Relaxed structures from a DFT study of Ga on Al's site in Al2O3 (R-3c)

They can include metastable forms and reference structures, such as a clean host or a free molecule. Learned potentials proposed many of the starting structures, and made any amorphous part.

A periodic cell (Al75GaO114, charge +1, net moment 1 μB), relaxed in HSE06:
190
Lattice="4.7529 10.9763 -4.3267 7.1293 -9.6043 -4.3267 -11.8822 -1.372 -4.3267" pbc="T T T"
O -0.727 -1.482 -11.902
O 1.64 0.13 -11.878
O -0.926 1.376 -11.895
Al -0.02 -0.001 -11.049
Al -0.002 -2.745 -10.57
Al -2.381 1.375 -10.574
Al 2.336 1.348 -10.536
O 5.471 1.255 -9.752
O 3.109 2.829 -9.761
O -1.649 -5.371 -9.739
O -3.832 -4.114 -9.736
O 0.922 -4.114 -9.734
O -1.649 -2.853 -9.737
O 3.103 -2.857 -9.732
O -4.026 -1.259 -9.738
O 0.725 -1.259 -9.732
O 5.479 -1.267 -9.731
O -1.46 -0.001 -9.735
O 3.296 -0.004 -9.738
O -4.028 1.262 -9.737
O 0.709 1.26 -9.72
O -1.653 2.858 -9.733
O -3.832 4.113 -9.73
O 0.921 4.11 -9.734
O -1.652 5.379 -9.733
Al -4.748 -5.483 -8.895
Al -0.002 -5.48 -8.899
Al -2.378 -1.374 -8.896
Al 2.372 -1.379 -8.889
Al 7.133 -1.373 -8.893
Al -4.757 2.742 -8.893
Al -0.011 2.748 -8.884
Al 4.751 2.738 -8.898
Al -2.368 6.862 -8.888
Al -4.789 -8.215 -8.409
Al -2.377 -4.118 -8.418
Al 2.377 -4.121 -8.411
Al -4.74 0.007 -8.42
Al -0.005 -0.001 -8.404
Al 4.75 -0.005 -8.403
Al 9.503 0.002 -8.414
Al -2.378 4.117 -8.408
Al 2.369 4.114 -8.411
Al -4.768 8.226 -8.368
O -0.897 -9.644 -7.63
O -3.118 -8.336 -7.559
O -0.727 -6.763 -7.577
O -5.49 -6.741 -7.568
O -3.299 -5.49 -7.573
O 1.453 -5.494 -7.576
O -5.477 -4.228 -7.572
O -0.732 -4.236 -7.578
O 4.023 -4.226 -7.566
O -3.099 -2.634 -7.575
O 1.649 -2.635 -7.568
O 6.401 -2.631 -7.571
O -5.654 -1.369 -7.578
O -0.919 -1.376 -7.568
O 3.829 -1.374 -7.566
O 8.585 -1.369 -7.575
O -3.099 -0.111 -7.573
O 1.648 -0.114 -7.568
O 6.399 -0.112 -7.574
O -5.479 1.487 -7.579
O -0.729 1.484 -7.565
O 4.021 1.478 -7.573
O 8.777 1.485 -7.573
O -3.297 2.745 -7.57
O 1.456 2.742 -7.573
O 6.203 2.733 -7.578
O -5.481 4.006 -7.574
O -0.729 4.005 -7.569
O 4.019 3.995 -7.58
O 8.775 4.006 -7.571
O -7.857 5.603 -7.574
O -3.107 5.602 -7.571
O 1.643 5.598 -7.575
O -5.68 6.859 -7.562
O -0.922 6.863 -7.571
O -3.108 8.118 -7.563
Al -7.134 -6.86 -6.725
Al -2.375 -6.855 -6.727
Al 2.377 -6.862 -6.732
Al -4.735 -2.754 -6.733
Al 0 -2.755 -6.742
Al 4.754 -2.745 -6.732
Al 9.506 -2.738 -6.734
Al -7.126 1.39 -6.746
Al -2.376 1.374 -6.729
Al 2.374 1.371 -6.732
Al 7.131 1.37 -6.734
Al -4.754 5.483 -6.725
Al 0 5.489 -6.73
Al 4.747 5.481 -6.738
Al -2.352 9.573 -6.709
Al 2.381 -9.606 -6.253
Al -0.001 -5.5 -6.257
Al 4.75 -5.488 -6.252
Al -2.374 -1.371 -6.254
Al 7.131 -1.372 -6.252
Al -7.044 -1.345 -6.276
Al -4.744 2.747 -6.253
Al 4.754 2.745 -6.255
Al -9.509 2.761 -6.257
Al 2.376 6.862 -6.253
Al -4.755 -5.493 -6.248
Al 2.374 -1.374 -6.249
Al -0.001 2.746 -6.245
Al -2.378 6.847 -6.243
Al 7.126 6.828 -6.241
O 3.102 -8.125 -5.41
O 0.919 -6.869 -5.413
O 5.669 -6.858 -5.406
O -1.651 -5.614 -5.413
O 3.103 -5.607 -5.411
O 7.855 -5.597 -5.405
O -8.783 -3.989 -5.391
O -4.027 -4.008 -5.41
O 0.718 -4.016 -5.427
O 5.479 -4.005 -5.405
O -1.461 -2.751 -5.412
O -6.203 -2.736 -5.407
O 3.291 -2.74 -5.388
O -4.02 -1.486 -5.41
O 0.732 -1.484 -5.393
O 5.479 -1.485 -5.407
O -6.373 0.135 -5.423
O -1.649 0.11 -5.406
O 3.104 0.109 -5.395
O -8.586 1.396 -5.404
O -3.826 1.375 -5.409
O 0.924 1.372 -5.405
O 5.673 1.376 -5.409
O -6.399 2.643 -5.419
O -1.646 2.633 -5.404
O 3.107 2.634 -5.406
O -4.024 4.229 -5.408
O 0.729 4.229 -5.409
O 5.478 4.23 -5.413
O -1.455 5.486 -5.406
O 3.299 5.491 -5.414
O 0.728 6.75 -5.41
O 5.482 6.756 -5.408
O 3.114 8.349 -5.414
O 0.923 9.604 -5.41
O -8.646 -1.343 -5.212
Al 4.745 -8.233 -4.565
Al -2.385 -4.129 -4.569
Al 2.366 -4.142 -4.582
Al -4.733 0.001 -4.566
Al -0.009 0.005 -4.574
Al 4.763 0.008 -4.587
Al -2.376 4.116 -4.566
Al 2.376 4.127 -4.572
Al 4.751 8.233 -4.559
Al -9.571 0.11 -4.53
Al 2.373 -6.874 -4.087
Al -0.04 -2.761 -4.115
Al 4.765 -2.76 -4.093
Al -4.746 -2.744 -4.085
Al -7.097 1.397 -4.125
Al -2.375 1.378 -4.086
Al 2.387 1.398 -4.095
Al 0 5.491 -4.087
Al 4.754 5.493 -4.091
O -0.932 -4.128 -3.254
O 1.591 -2.95 -3.276
O -5.477 1.259 -3.25
O 3.831 4.122 -3.251
O 1.647 -5.402 -3.244
O 3.82 -4.108 -3.234
O -3.099 -2.855 -3.247
O -5.476 -1.263 -3.246
O -0.708 -1.26 -3.238
O 4.073 -1.243 -3.225
O -3.292 0 -3.246
O 1.463 0.054 -3.217
O -0.725 1.264 -3.242
O 4.028 1.258 -3.227
O -3.103 2.857 -3.244
O 1.651 2.866 -3.243
O -0.922 4.121 -3.243
O 1.649 5.383 -3.247
Ga 2.342 -1.455 -2.53
Al -2.372 -1.372 -2.404
Al -0.001 2.758 -2.408
Al -0.011 0.019 -1.916
O 0.949 -1.322 -1.051
O -1.649 -0.108 -1.081
O 0.72 1.498 -1.077

A periodic cell (Al75GaO114), relaxed in HSE06:
190
Lattice="4.7529 10.9763 -4.3267 7.1293 -9.6043 -4.3267 -11.8822 -1.372 -4.3267" pbc="T T T"
O -0.735 -1.485 -11.891
O 1.65 0.114 -11.893
O -0.922 1.371 -11.899
Al 0 -0.001 -11.057
Al 0 -2.743 -10.575
Al -2.376 1.371 -10.576
Al 2.376 1.371 -10.575
O -1.649 -5.377 -9.737
O -3.83 -4.117 -9.737
O 0.92 -4.116 -9.734
O -1.649 -2.856 -9.734
O 3.103 -2.856 -9.732
O -4.024 -1.26 -9.736
O 0.727 -1.26 -9.732
O 5.48 -1.261 -9.734
O -1.456 0 -9.734
O 3.297 0 -9.732
O -4.025 1.26 -9.734
O 0.727 1.26 -9.734
O 5.48 1.26 -9.734
O -1.648 2.855 -9.736
O 3.103 2.856 -9.734
O -3.831 4.109 -9.734
O 0.92 4.116 -9.737
O -1.647 5.374 -9.735
Al -4.747 -5.49 -8.895
Al -0.001 -5.488 -8.895
Al -2.376 -1.373 -8.895
Al 2.376 -1.372 -8.894
Al 7.128 -1.372 -8.895
Al -4.754 2.741 -8.892
Al 0 2.744 -8.895
Al 4.751 2.743 -8.895
Al -2.372 6.857 -8.887
Al -4.754 -8.233 -8.414
Al -2.376 -4.116 -8.415
Al 2.376 -4.117 -8.413
Al -4.748 0.003 -8.413
Al -0.001 0 -8.413
Al 4.753 0 -8.413
Al 9.503 0.001 -8.412
Al -2.377 4.114 -8.412
Al 2.375 4.116 -8.415
Al -4.753 8.232 -8.419
O -0.919 -9.598 -7.564
O -3.106 -8.343 -7.572
O -5.481 -6.749 -7.573
O -0.728 -6.748 -7.572
O -3.295 -5.49 -7.573
O 1.455 -5.489 -7.573
O -5.474 -4.231 -7.575
O -0.729 -4.228 -7.575
O 4.024 -4.226 -7.57
O -3.103 -2.632 -7.572
O 1.649 -2.632 -7.571
O 6.402 -2.633 -7.575
O -5.662 -1.364 -7.57
O -0.92 -1.373 -7.57
O 3.831 -1.371 -7.57
O 8.584 -1.372 -7.572
O -3.101 -0.111 -7.572
O 1.648 -0.112 -7.57
O 6.402 -0.112 -7.573
O -5.481 1.484 -7.572
O -0.729 1.484 -7.573
O 4.023 1.483 -7.57
O 8.776 1.484 -7.571
O -3.298 2.743 -7.571
O 1.455 2.745 -7.575
O 6.207 2.741 -7.572
O -5.48 4.005 -7.572
O -0.728 4.004 -7.572
O 4.024 4.003 -7.572
O 8.778 4.004 -7.572
O -7.858 5.598 -7.571
O -3.1 5.595 -7.564
O 1.645 5.598 -7.574
O -5.677 6.861 -7.566
O -0.92 6.86 -7.572
O -3.104 8.118 -7.566
Al -7.129 -6.861 -6.73
Al -2.377 -6.861 -6.731
Al 2.375 -6.86 -6.73
Al -4.751 -2.745 -6.732
Al 0 -2.747 -6.734
Al 4.754 -2.742 -6.734
Al 9.506 -2.744 -6.731
Al -7.13 1.374 -6.729
Al -2.376 1.373 -6.73
Al 2.373 1.373 -6.734
Al 7.129 1.371 -6.73
Al -4.753 5.49 -6.73
Al -0.001 5.489 -6.731
Al 4.75 5.486 -6.732
Al -2.378 9.604 -6.73
Al -4.753 -5.489 -6.251
Al -0.003 -5.491 -6.253
Al 4.752 -5.489 -6.252
Al -2.378 -1.371 -6.252
Al 7.133 -1.372 -6.253
Al -9.505 2.745 -6.251
Al -0.002 2.748 -6.253
Al 4.753 2.744 -6.252
Al 2.374 6.861 -6.251
Al 2.375 -9.605 -6.249
Al -7.117 -1.365 -6.243
Al 2.376 -1.372 -6.25
Al -4.753 2.745 -6.249
Al 7.128 6.845 -6.243
Al -2.378 6.861 -6.248
O 3.103 -8.121 -5.408
O 0.919 -6.862 -5.41
O 5.672 -6.859 -5.407
O -1.651 -5.601 -5.41
O 3.104 -5.602 -5.409
O 7.857 -5.599 -5.41
O -8.778 -4.035 -5.379
O -4.026 -4.005 -5.41
O 0.722 -4.009 -5.418
O 5.483 -4.006 -5.409
O -6.205 -2.746 -5.407
O -1.459 -2.746 -5.409
O 3.296 -2.744 -5.403
O -8.752 -1.468 -5.379
O -4.024 -1.483 -5.407
O 0.728 -1.483 -5.403
O 5.487 -1.485 -5.417
O -6.397 0.117 -5.407
O -1.651 0.113 -5.409
O 3.104 0.111 -5.403
O -8.584 1.375 -5.408
O -3.832 1.373 -5.408
O 0.919 1.379 -5.417
O 5.675 1.373 -5.409
O -6.402 2.634 -5.409
O -1.65 2.634 -5.41
O 3.104 2.636 -5.409
O -4.026 4.228 -5.407
O 0.727 4.23 -5.41
O 5.479 4.226 -5.407
O -1.456 5.489 -5.407
O 3.296 5.489 -5.41
O 0.727 6.749 -5.41
O 5.477 6.746 -5.407
O 3.101 8.343 -5.408
O 0.919 9.604 -5.409
Al 4.751 -8.23 -4.565
Al -2.382 -4.121 -4.568
Al 2.371 -4.126 -4.572
Al -9.506 0.006 -4.561
Al -4.751 0.001 -4.565
Al -0.007 0.009 -4.572
Al 4.763 0.001 -4.572
Al -2.377 4.118 -4.568
Al 2.374 4.123 -4.568
Al 4.747 8.23 -4.56
Al 2.375 -6.866 -4.086
Al 4.767 -2.759 -4.098
Al -4.754 -2.743 -4.087
Al -0.02 -2.749 -4.098
Al -7.128 1.373 -4.085
Al -2.382 1.376 -4.086
Al 2.381 1.392 -4.098
Al -0.001 5.489 -4.088
Al 4.753 5.488 -4.087
O 1.618 -2.91 -3.262
O 4.088 -1.259 -3.261
O 1.422 0.054 -3.261
O 1.648 -5.391 -3.243
O -0.928 -4.121 -3.248
O 3.83 -4.115 -3.243
O -3.105 -2.856 -3.246
O -5.482 -1.26 -3.245
O -0.727 -1.26 -3.243
O -3.299 0 -3.245
O -5.48 1.261 -3.244
O -0.741 1.268 -3.243
O 4.024 1.259 -3.243
O -3.107 2.858 -3.245
O 1.648 2.864 -3.248
O -0.922 4.118 -3.245
O 3.832 4.117 -3.246
O 1.648 5.38 -3.247
Ga 2.376 -1.372 -2.461
Al -2.378 -1.372 -2.403
Al -0.001 2.746 -2.405
Al -0.013 0.008 -1.917
O 0.893 -1.357 -1.052
O -1.657 -0.109 -1.08
O 0.727 1.488 -1.08

A periodic cell (Al75GaO114, charge +1, net moment 1 μB), relaxed in DD-r2SCAN (32.2% exact exchange):
190
Lattice="4.7188 10.8976 -4.2966 7.0782 -9.5354 -4.2966 -11.797 -1.3622 -4.2966" pbc="T T T"
O -0.721 -1.472 -11.818
O 1.634 0.124 -11.807
O -0.916 1.366 -11.811
Al -0.011 0.002 -10.971
Al -0.005 -2.727 -10.494
Al -2.361 1.366 -10.5
Al 2.346 1.356 -10.464
O -1.636 -5.333 -9.669
O -3.805 -4.084 -9.669
O 0.915 -4.087 -9.662
O -1.637 -2.832 -9.668
O 3.082 -2.83 -9.671
O 0.723 -1.251 -9.666
O 5.435 -1.252 -9.674
O -3.993 -1.25 -9.672
O -1.446 0.001 -9.666
O 3.271 -0.002 -9.665
O -3.997 1.254 -9.667
O 0.716 1.253 -9.655
O 5.436 1.251 -9.673
O -1.639 2.838 -9.664
O 3.08 2.829 -9.667
O -3.805 4.081 -9.659
O 0.91 4.089 -9.66
O -1.643 5.344 -9.666
Al -4.712 -5.443 -8.831
Al -0.002 -5.445 -8.831
Al -2.358 -1.362 -8.833
Al 2.357 -1.366 -8.827
Al 7.077 -1.361 -8.835
Al -4.722 2.721 -8.825
Al -0.007 2.729 -8.822
Al 4.717 2.723 -8.83
Al -2.358 6.818 -8.834
Al -2.357 -4.088 -8.36
Al 2.359 -4.091 -8.351
Al -4.702 0.01 -8.364
Al 4.717 -0.001 -8.351
Al 9.435 0.002 -8.354
Al -4.753 -8.155 -8.348
Al -0.002 0.002 -8.348
Al -2.361 4.09 -8.349
Al 2.354 4.085 -8.348
Al -4.766 8.14 -8.307
O -0.918 -9.537 -7.537
O -3.106 -8.262 -7.494
O -5.452 -6.691 -7.515
O -0.726 -6.704 -7.516
O 1.445 -5.454 -7.52
O -3.275 -5.446 -7.517
O -5.438 -4.196 -7.52
O -0.725 -4.201 -7.524
O 3.994 -4.195 -7.515
O -3.073 -2.615 -7.521
O 1.638 -2.615 -7.516
O 6.355 -2.613 -7.522
O -5.602 -1.364 -7.536
O -0.909 -1.363 -7.514
O 3.803 -1.363 -7.515
O 8.524 -1.361 -7.522
O -3.075 -0.108 -7.519
O 1.636 -0.112 -7.513
O 6.354 -0.111 -7.522
O -5.44 1.471 -7.519
O -0.722 1.474 -7.511
O 3.992 1.468 -7.515
O 8.715 1.474 -7.519
O -3.273 2.727 -7.514
O 1.444 2.724 -7.512
O 6.161 2.716 -7.52
O -5.443 3.975 -7.517
O -0.727 3.979 -7.515
O 3.991 3.971 -7.518
O 8.714 3.977 -7.517
O -7.805 5.559 -7.52
O -3.089 5.571 -7.52
O 1.628 5.559 -7.52
O -5.647 6.795 -7.506
O -0.924 6.821 -7.521
O -3.102 8.091 -7.548
Al -7.083 -6.811 -6.676
Al -2.361 -6.797 -6.669
Al 2.361 -6.812 -6.682
Al -4.692 -2.739 -6.686
Al 0 -2.733 -6.694
Al 4.721 -2.725 -6.687
Al 9.436 -2.72 -6.685
Al -7.075 1.382 -6.681
Al -2.357 1.366 -6.679
Al 2.357 1.362 -6.683
Al 7.08 1.36 -6.688
Al -4.72 5.438 -6.672
Al 4.711 5.442 -6.686
Al -0.005 5.452 -6.682
Al -2.355 9.537 -6.675
Al -6.964 -1.335 -6.269
Al 2.361 -9.536 -6.204
Al -4.725 -5.452 -6.204
Al -0.003 -5.458 -6.212
Al 4.719 -5.45 -6.208
Al -2.356 -1.358 -6.21
Al 2.358 -1.365 -6.208
Al 7.083 -1.362 -6.213
Al -9.439 2.739 -6.21
Al -4.712 2.724 -6.204
Al 0.001 2.726 -6.201
Al 4.72 2.727 -6.209
Al -2.36 6.805 -6.203
Al 2.355 6.811 -6.209
Al 7.072 6.769 -6.199
O 3.082 -8.066 -5.369
O 0.913 -6.816 -5.372
O 5.633 -6.812 -5.368
O -1.64 -5.563 -5.37
O 3.084 -5.566 -5.372
O 7.8 -5.556 -5.366
O -8.727 -3.968 -5.362
O -4.002 -3.976 -5.371
O 0.713 -3.987 -5.389
O 5.441 -3.977 -5.368
O -6.165 -2.712 -5.377
O -1.452 -2.728 -5.372
O 3.267 -2.722 -5.351
O -3.993 -1.472 -5.373
O 0.729 -1.472 -5.352
O 5.443 -1.475 -5.375
O -6.338 0.121 -5.376
O -1.635 0.109 -5.365
O 3.082 0.106 -5.357
O -8.526 1.386 -5.36
O -3.799 1.364 -5.368
O 0.918 1.36 -5.36
O 5.634 1.365 -5.372
O -6.352 2.618 -5.37
O -1.633 2.614 -5.364
O 3.086 2.614 -5.364
O -3.994 4.198 -5.368
O 0.723 4.199 -5.368
O 5.44 4.198 -5.368
O -1.447 5.449 -5.371
O 3.272 5.451 -5.373
O 0.72 6.703 -5.374
O 5.44 6.704 -5.369
O 3.087 8.287 -5.376
O 0.915 9.536 -5.371
O -8.598 -1.338 -5.242
Al 2.348 -4.114 -4.551
Al 4.731 0.004 -4.569
Al 4.714 -8.175 -4.53
Al -2.371 -4.096 -4.534
Al -4.703 0.004 -4.528
Al -0.009 0.004 -4.537
Al -9.485 0.123 -4.457
Al -2.358 4.087 -4.532
Al 2.358 4.096 -4.536
Al 4.705 8.165 -4.527
Al 2.358 -6.826 -4.057
Al -4.717 -2.718 -4.056
Al -0.042 -2.743 -4.087
Al 4.733 -2.743 -4.069
Al -7.062 1.376 -4.063
Al -2.355 1.367 -4.054
Al 2.374 1.387 -4.064
Al 4.718 5.448 -4.059
Al 0 5.451 -4.059
O 1.576 -2.937 -3.256
O 1.635 -5.367 -3.219
O -0.927 -4.097 -3.228
O 3.793 -4.079 -3.212
O -3.081 -2.831 -3.224
O -0.698 -1.251 -3.213
O -5.443 -1.248 -3.224
O 4.046 -1.238 -3.211
O -3.266 0 -3.221
O 1.471 0.047 -3.178
O 4.006 1.247 -3.204
O -5.437 1.251 -3.222
O -0.713 1.252 -3.215
O -3.079 2.835 -3.219
O 1.641 2.842 -3.218
O -0.914 4.09 -3.22
O 3.804 4.09 -3.222
O 1.636 5.343 -3.223
Ga 2.329 -1.468 -2.522
Al -2.354 -1.361 -2.385
Al 0.004 2.736 -2.386
Al -0.003 0.018 -1.894
O -1.633 -0.108 -1.07
O 0.732 1.484 -1.059
O 0.941 -1.326 -1.044

A periodic cell (Al75GaO114), relaxed in DD-r2SCAN (32.2% exact exchange):
190
Lattice="4.7188 10.8976 -4.2966 7.0782 -9.5354 -4.2966 -11.797 -1.3622 -4.2966" pbc="T T T"
O -0.73 -1.474 -11.808
O 1.638 0.112 -11.81
O -0.914 1.361 -11.815
Al 0 -0.001 -10.979
Al 0 -2.724 -10.501
Al -2.359 1.361 -10.502
Al 2.359 1.361 -10.501
O -1.636 -5.339 -9.668
O -3.804 -4.087 -9.668
O 0.913 -4.087 -9.666
O -1.636 -2.835 -9.666
O 3.082 -2.835 -9.664
O -3.994 -1.252 -9.668
O 0.722 -1.252 -9.664
O 5.441 -1.252 -9.666
O -1.446 0 -9.665
O 3.273 0 -9.664
O -3.996 1.251 -9.666
O 0.722 1.252 -9.666
O 5.441 1.251 -9.665
O -1.636 2.833 -9.667
O 3.081 2.834 -9.666
O -3.804 4.079 -9.665
O 0.913 4.086 -9.668
O -1.635 5.336 -9.666
Al -4.713 -5.451 -8.831
Al -0.001 -5.449 -8.832
Al -2.359 -1.363 -8.831
Al 2.359 -1.362 -8.83
Al 7.077 -1.362 -8.832
Al -4.72 2.722 -8.829
Al 0 2.724 -8.832
Al 4.717 2.723 -8.831
Al -2.356 6.807 -8.824
Al -4.72 -8.174 -8.355
Al -2.359 -4.087 -8.356
Al 2.359 -4.087 -8.355
Al -4.714 0.002 -8.354
Al -0.001 0 -8.355
Al 4.719 0 -8.355
Al 9.435 0.001 -8.354
Al -2.36 4.085 -8.353
Al 2.358 4.086 -8.356
Al -4.719 8.173 -8.36
O -0.912 -9.529 -7.511
O -3.084 -8.282 -7.518
O -5.442 -6.702 -7.519
O -0.723 -6.701 -7.519
O -3.271 -5.45 -7.52
O 1.445 -5.45 -7.519
O -5.435 -4.2 -7.521
O -0.724 -4.197 -7.521
O 3.995 -4.195 -7.517
O -3.081 -2.614 -7.519
O 1.637 -2.614 -7.517
O 6.356 -2.615 -7.521
O -5.621 -1.355 -7.517
O -0.913 -1.363 -7.517
O 3.804 -1.362 -7.517
O 8.523 -1.363 -7.519
O -3.079 -0.11 -7.518
O 1.636 -0.111 -7.517
O 6.356 -0.11 -7.519
O -5.442 1.473 -7.518
O -0.724 1.473 -7.519
O 3.994 1.471 -7.517
O 8.713 1.473 -7.518
O -3.274 2.723 -7.518
O 1.445 2.726 -7.521
O 6.163 2.721 -7.518
O -5.441 3.977 -7.518
O -0.723 3.976 -7.519
O 3.994 3.975 -7.519
O 8.715 3.976 -7.518
O -7.802 5.558 -7.518
O -3.079 5.554 -7.511
O 1.633 5.558 -7.52
O -5.636 6.811 -7.513
O -0.913 6.811 -7.518
O -3.082 8.06 -7.513
Al -7.078 -6.812 -6.681
Al -2.36 -6.812 -6.682
Al 2.358 -6.811 -6.682
Al -4.717 -2.725 -6.683
Al 0 -2.727 -6.686
Al 4.72 -2.722 -6.686
Al 9.438 -2.724 -6.682
Al -7.078 1.364 -6.681
Al -2.359 1.363 -6.682
Al 2.356 1.363 -6.686
Al 7.078 1.361 -6.682
Al -4.719 5.45 -6.682
Al -0.001 5.449 -6.682
Al 4.717 5.447 -6.683
Al -2.361 9.535 -6.682
Al 2.358 -9.536 -6.206
Al -4.719 -5.45 -6.208
Al -0.003 -5.452 -6.21
Al 4.718 -5.45 -6.208
Al -7.066 -1.356 -6.2
Al -2.36 -1.362 -6.208
Al 2.359 -1.362 -6.207
Al 7.082 -1.363 -6.21
Al -9.437 2.725 -6.208
Al -4.719 2.725 -6.206
Al -0.002 2.728 -6.21
Al 4.719 2.724 -6.208
Al -2.361 6.811 -6.205
Al 2.358 6.811 -6.208
Al 7.077 6.797 -6.2
O 3.081 -8.063 -5.369
O 0.912 -6.813 -5.371
O 5.631 -6.81 -5.369
O -1.639 -5.56 -5.371
O 3.082 -5.561 -5.371
O 7.801 -5.559 -5.372
O -3.996 -3.978 -5.372
O 0.718 -3.981 -5.379
O 5.444 -3.978 -5.371
O -6.162 -2.726 -5.369
O -1.449 -2.726 -5.371
O 3.272 -2.724 -5.365
O -3.995 -1.472 -5.369
O 0.723 -1.472 -5.365
O 5.448 -1.474 -5.379
O -6.35 0.115 -5.369
O -1.639 0.111 -5.371
O 3.082 0.109 -5.365
O -8.523 1.365 -5.37
O -3.805 1.363 -5.369
O 0.911 1.368 -5.379
O 5.634 1.363 -5.371
O -6.355 2.615 -5.37
O -1.638 2.616 -5.371
O 3.082 2.617 -5.371
O -3.997 4.197 -5.369
O 0.722 4.199 -5.371
O 5.44 4.195 -5.369
O -1.446 5.45 -5.369
O 3.272 5.449 -5.372
O 0.722 6.701 -5.372
O 5.438 6.698 -5.369
O 3.079 8.283 -5.37
O 0.912 9.535 -5.37
O -8.715 -4.005 -5.343
O -8.691 -1.457 -5.343
Al 4.717 -8.171 -4.532
Al -2.365 -4.091 -4.535
Al 2.354 -4.096 -4.538
Al -9.437 0.005 -4.528
Al -4.717 0 -4.532
Al -0.006 0.009 -4.538
Al 4.729 0 -4.538
Al -2.36 4.088 -4.535
Al 2.358 4.093 -4.535
Al 4.713 8.171 -4.528
Al 2.358 -6.817 -4.058
Al -4.719 -2.723 -4.059
Al -0.019 -2.73 -4.069
Al 4.732 -2.738 -4.069
Al -7.077 1.363 -4.057
Al -2.365 1.365 -4.058
Al 2.364 1.381 -4.069
Al -0.001 5.449 -4.06
Al 4.719 5.448 -4.059
O 1.636 -5.353 -3.22
O -0.921 -4.091 -3.224
O 3.803 -4.086 -3.22
O 1.607 -2.886 -3.238
O -3.083 -2.835 -3.223
O -5.443 -1.252 -3.222
O -0.722 -1.251 -3.22
O 4.055 -1.251 -3.238
O -3.274 0 -3.222
O 1.415 0.051 -3.238
O -5.441 1.252 -3.221
O -0.736 1.259 -3.22
O 3.995 1.25 -3.22
O -3.085 2.837 -3.222
O 1.635 2.842 -3.224
O -0.915 4.088 -3.222
O 3.805 4.087 -3.223
O 1.636 5.341 -3.223
Al -2.361 -1.363 -2.385
Ga 2.359 -1.362 -2.44
Al -0.001 2.727 -2.387
Al -0.012 0.008 -1.904
O -1.644 -0.108 -1.072
O 0.722 1.476 -1.072
O 0.888 -1.348 -1.046
